Relaxed crystal structures

BaRh4Ge3 (P4/mmm), relaxed in r2SCAN:
{"group": "P4/mmm", "cell": {"a": 4.138, "c": 8.829}, "sites": [["Ba", "1a", 0, 0, 0], ["Rh", "4i", 0, 0.5, 0.3391], ["Ge", "2h", 0.5, 0.5, 0.2015], ["Ge", "1b", 0, 0, 0.5]]}

SrRh4Ge4 (I4/m), no spin, relaxed in r2SCAN:
{"group": "I4/m", "cell": {"a": 8.602, "c": 4.491}, "sites": [["Sr", "2a", 0, 0, 0], ["Rh", "8h", 0.3922, 0.1296, 0], ["Ge", "8h", 0.2141, 0.3457, 0]]}

RaRh4Ge3 (P4/mmm), relaxed in r2SCAN:
{"group": "P4/mmm", "cell": {"a": 4.138, "c": 9.159}, "sites": [["Ra", "1a", 0, 0, 0], ["Rh", "4i", 0, 0.5, 0.345], ["Ge", "2h", 0.5, 0.5, 0.2122], ["Ge", "1b", 0, 0, 0.5]]}
